Relaxed point defects in MgI3TeBi (P3m1)

Each is one defect in a periodic cell, named by the atoms that it adds and removes. Nearby atoms may have rearranged, and its site needn't be the most stable one. Unless it was free, the lattice is the bulk crystal's, which may come from another functional.

One interstitial H atom (Bi9HI27Mg9Te9, charge +1), loosely relaxed in r2SCAN+rVV10:
55
Lattice="12.7845 0 0 6.3922 11.0717 0 0 0 13.9858" pbc="T T T"
I 4.302 2.464 1.603
I 8.556 2.465 1.607
I 12.82 2.475 1.611
I 6.428 6.146 1.614
I 10.693 6.156 1.623
I 14.953 6.156 1.623
I 8.553 9.839 1.619
I 12.824 9.845 1.609
I 17.091 9.839 1.621
H 12.763 3.937 3.695
Te 2.11 1.187 4.988
Te 6.383 1.204 4.968
Te 10.655 1.185 4.993
Te 4.236 4.868 5.005
Te 8.53 4.871 5.005
Te 6.381 8.558 5.001
Te 10.654 8.59 4.996
Te 14.902 8.594 4.998
Te 12.773 4.867 5.123
Bi 6.385 3.663 6.725
Bi 10.611 11.059 6.698
Bi 14.935 11.066 6.704
Bi 2.202 3.578 6.84
Bi 10.566 3.581 6.836
Bi 4.255 7.336 6.766
Bi 8.512 7.337 6.766
Bi 6.381 11 6.784
Bi 12.779 7.585 6.863
I 4.28 2.413 8.897
I 8.523 2.418 8.899
I 12.788 2.403 8.895
I 6.398 6.124 8.872
I 10.669 6.109 8.864
I 14.906 6.109 8.863
I 8.533 9.813 8.872
I 12.782 9.754 8.872
I 17.039 9.808 8.874
I 6.438 1.223 12.314
I 10.721 1.238 12.35
I 4.31 4.929 12.318
I 8.566 4.932 12.317
I 12.829 4.926 12.338
I 6.438 8.594 12.309
I 10.693 8.613 12.33
I 14.969 8.614 12.329
I 2.16 1.237 12.355
Mg 2.199 3.719 13.936
Mg 6.437 3.696 13.942
Mg 10.672 3.717 13.937
Mg 8.558 7.382 13.95
Mg 12.829 7.391 13.948
Mg 6.435 11.012 13.931
Mg 4.304 0 13.953
Mg 8.572 0.002 13.954
Mg 4.312 7.383 13.95

One interstitial H atom (Bi9HI27Mg9Te9, charge -1), loosely relaxed in r2SCAN+rVV10:
55
Lattice="12.7845 0 0 6.3922 11.0717 0 0 0 13.9858" pbc="T T T"
I 4.262 2.455 1.617
I 8.539 2.473 1.593
I 12.769 2.472 1.597
I 6.415 6.153 1.596
I 10.657 6.151 1.595
I 14.901 6.153 1.598
I 8.526 9.817 1.597
I 12.783 9.822 1.599
I 17.047 9.838 1.614
Te 1.972 1.14 4.889
Te 6.535 1.157 4.879
Te 4.268 5.068 4.88
Te 10.644 1.208 5.043
Te 6.376 8.601 5.044
Te 14.911 8.6 5.045
Te 8.489 4.891 5.093
Te 12.818 4.873 5.079
Te 10.637 8.665 5.078
H 4.26 2.454 6.458
Bi 4.258 0.269 6.685
Bi 2.354 3.554 6.685
Bi 6.181 3.566 6.682
Bi 10.658 3.678 6.791
Bi 8.522 7.384 6.788
Bi 12.766 7.37 6.777
Bi 17.038 7.37 6.8
Bi 14.906 11.063 6.797
Bi 19.169 11.062 6.796
I 8.479 2.473 8.866
I 12.86 2.471 8.862
I 6.384 6.108 8.868
I 14.929 6.088 8.856
I 10.656 6.151 8.926
I 17.046 9.84 8.937
I 8.578 9.898 8.857
I 12.734 9.888 8.854
I 4.264 2.463 9.285
I 10.668 1.231 12.325
I 8.531 4.921 12.306
I 12.802 4.918 12.311
I 6.405 8.614 12.326
I 10.665 8.62 12.31
I 14.925 8.609 12.326
I 2.112 1.214 12.374
I 6.431 1.214 12.377
I 4.27 4.956 12.375
Mg 6.402 3.693 13.948
Mg 10.659 3.701 13.931
Mg 8.538 7.375 13.931
Mg 12.782 7.377 13.935
Mg 2.132 3.691 13.951
Mg 4.269 7.387 13.958
Mg 6.392 11.068 13.958
Mg 10.658 11.066 13.952
Mg 14.929 11.068 13.956

One interstitial H atom (Bi9HI27Mg9Te9, atomic moments summing to 0.7 μB), loosely relaxed in r2SCAN+rVV10:
55
Lattice="12.7845 0 0 6.3922 11.0717 0 0 0 13.9858" pbc="T T T"
I 12.816 2.382 1.48
I 4.277 2.437 1.585
I 8.559 2.432 1.588
I 6.415 6.128 1.59
I 10.684 6.106 1.581
I 14.936 6.106 1.58
I 8.544 9.811 1.574
I 12.807 9.815 1.59
I 17.074 9.81 1.577
H 12.729 3.159 4.229
Te 12.783 4.769 4.878
Te 2.181 1.237 5.048
Te 6.394 1.25 5.025
Te 10.603 1.222 5.047
Te 8.53 4.946 5.015
Te 4.261 4.95 5.015
Te 6.403 8.637 5.013
Te 10.682 8.631 5.034
Te 14.915 8.626 5.028
Bi 4.297 0.005 6.813
Bi 8.492 -0.001 6.805
Bi 12.79 0.025 6.774
Bi 2.155 3.707 6.788
Bi 6.394 3.731 6.762
Bi 10.627 3.699 6.795
Bi 8.542 7.414 6.781
Bi 17.052 7.416 6.78
Bi 12.804 7.46 6.819
I 4.272 2.524 8.887
I 8.537 2.517 8.895
I 12.801 2.508 8.892
I 6.41 6.182 8.889
I 10.661 6.181 8.905
I 14.956 6.204 8.911
I 8.535 9.868 8.897
I 17.068 9.877 8.892
I 12.793 9.996 9.016
I 2.184 1.192 12.27
I 6.426 1.219 12.324
I 10.671 1.193 12.27
I 4.305 4.9 12.304
I 8.546 4.901 12.299
I 12.815 4.903 12.284
I 6.425 8.563 12.291
I 10.691 8.584 12.311
I 14.949 8.589 12.316
Mg 2.171 3.657 13.878
Mg 6.424 3.665 13.941
Mg 10.674 3.656 13.881
Mg 4.285 7.352 13.93
Mg 8.559 7.351 13.927
Mg 12.815 7.352 13.927
Mg 6.423 11.011 13.86
Mg 10.684 11.042 13.925
Mg 14.945 11.043 13.929
